Relaxed crystal structures

TiTaF7 (I4mm), relaxed in r2SCAN+U+rVV10:
{"group": "I4mm", "cell": {"a": 4.011, "c": 15.321}, "sites": [["Ti", "2a", 0, 0, 0], ["Ta", "2a", 0, 0, 0.266], ["F", "2a", 0, 0, 0.1386], ["F", "2a", 0, 0, 0.3855], ["F", "2a", 0, 0, 0.8803], ["F", "4b", 0, 0.5, 0.0167], ["F", "4b", 0, 0.5, 0.252]]}

TiTaF7 (Imma), relaxed in r2SCAN+U+rVV10:
{"group": "Imma", "cell": {"a": 7.607, "b": 11.728, "c": 6.465}, "sites": [["Ti", "4c", 0.25, 0.25, 0.25], ["Ta", "4b", 0, 0, 0.5], ["F", "4e", 0, 0.25, 0.1577], ["F", "8h", 0, 0.4658, 0.7834], ["F", "16j", 0.1783, 0.3828, 0.4527]]}

TiTaF7 (Fmmm), relaxed in r2SCAN+U+rVV10:
{"group": "Fmmm", "cell": {"a": 7.761, "b": 7.861, "c": 18.42}, "sites": [["Ti", "8d", 0.25, 0, 0.25], ["Ta", "8i", 0, 0, 0.0719], ["F", "8g", 0.2055, 0, 0], ["F", "16m", 0, 0.237, 0.0812], ["F", "16n", 0.1968, 0, 0.145], ["F", "8i", 0, 0, 0.264], ["F", "8f", 0.25, 0.25, 0.25]]}

TiTaF7 (Pnnm), relaxed in r2SCAN+U+rVV10:
{"group": "Pnnm", "cell": {"a": 4.878, "b": 4.977, "c": 19.307}, "sites": [["Ta", "4e", 0, 0, 0.0687], ["Ti", "4f", 0, 0.5, 0.2834], ["F", "4g", 0.2717, 0.176, 0], ["F", "8h", 0.2103, 0.6871, 0.0747], ["F", "8h", 0.2626, 0.1507, 0.1419], ["F", "8h", 0.2467, 0.6832, 0.2204]]}

TiTaF7 (C2221), relaxed in r2SCAN+U+rVV10:
{"group": "C222_1", "cell": {"a": 19.865, "b": 5.002, "c": 4.872}, "sites": [["Ti", "4a", 0.9308, 0, 0], ["Ta", "4a", 0.1511, 0.5, 0], ["F", "4b", 0, 0.1598, 0.25], ["F", "8c", 0.9189, 0.669, 0.277], ["F", "8c", 0.8583, 0.1948, 0.2555], ["F", "8c", 0.2145, 0.666, 0.2242]]}

Ta5F19 (P3), no spin, relaxed in r2SCAN+U+rVV10:
{"group": "P3", "cell": {"a": 7.297, "c": 9.373}, "sites": [["Ta", "3d", 0.2326, 0.0611, 0.5], ["Ta", "1b", "1/3", "2/3", 0.7596], ["Ta", "1c", "2/3", "1/3", 0.2015], ["F", "1a", 0, 0, 0.6707], ["F", "3d", 0.1949, 0.2561, 0.3606], ["F", "3d", 0.2826, 0.8466, 0.6212], ["F", "3d", 0.418, 0.2804, 0.6242], ["F", "3d", 0.4685, 0.1208, 0.3438], ["F", "3d", 0.0933, 0.5952, 0.8629], ["F", "3d", 0.4286, 0.287, 0.1049]]}

TiTaF7 (Cm), relaxed in r2SCAN+U+rVV10:
{"group": "Cm", "cell": {"a": 5.045, "b": 20.654, "c": 4.83, "beta": 90.65}, "sites": [["Ti", "4b", 0, 0.0747, 0], ["Ta", "4b", 0.0011, 0.3458, 0.5022], ["F", "2a", 0.178, 0, 0.8032], ["F", "2a", 0.8478, 0, 0.2196], ["F", "4b", 0.169, 0.2853, 0.7314], ["F", "4b", 0.1753, 0.4135, 0.7252], ["F", "4b", 0.2025, 0.1434, 0.7469], ["F", "4b", 0.3007, 0.3571, 0.2586], ["F", "4b", 0.3268, 0.0874, 0.2755], ["F", "4b", 0.3383, 0.2155, 0.2757]]}

TiTaF7 (I4/mmm), relaxed in r2SCAN+U+rVV10:
{"group": "I4/mmm", "cell": {"a": 7.552, "c": 7.803}, "sites": [["Ta", "4e", 0, 0, 0.1602], ["Ti", "4d", 0, 0.5, 0.25], ["F", "8h", 0.1585, 0.1585, 0], ["F", "16n", 0, 0.2368, 0.2828], ["F", "4c", 0, 0.5, 0]]}

TiTaF7 (C2/m), relaxed in r2SCAN+U+rVV10:
{"group": "C2/m", "cell": {"a": 8.001, "b": 7.704, "c": 8.383, "beta": 117.37}, "sites": [["Ti", "2a", 0, 0, 0], ["Ti", "2b", 0, 0.5, 0], ["Ta", "4i", 0.1549, 0, 0.4998], ["F", "4f", 0.25, 0.25, 0.5], ["F", "4g", 0, 0.2439, 0], ["F", "4i", 0.174, 0, 0.2683], ["F", "4i", 0.2552, 0, 0.9938], ["F", "4i", 0.3979, 0, 0.7302], ["F", "8j", 0.0789, 0.1517, 0.6639]]}

TiTaF7 (P21), relaxed in r2SCAN+U+rVV10:
{"group": "P2_1", "cell": {"a": 5.281, "b": 5.571, "c": 7.648, "beta": 102.02}, "sites": [["Ta", "2a", 0.8404, 0.25, 0.8074], ["Ti", "2a", 0.3135, 0.7452, 0.7268], ["F", "2a", 0.9536, -0.0325, -0.0072], ["F", "2a", 0.3716, 0.7756, 0.9966], ["F", "2a", 0.7131, 0.2693, 0.5377], ["F", "2a", 0.0275, -0.0136, 0.6937], ["F", "2a", 0.1264, 0.4444, 0.7084], ["F", "2a", 0.5411, 0.018, 0.7421], ["F", "2a", 0.6561, 0.5688, 0.7597]]}
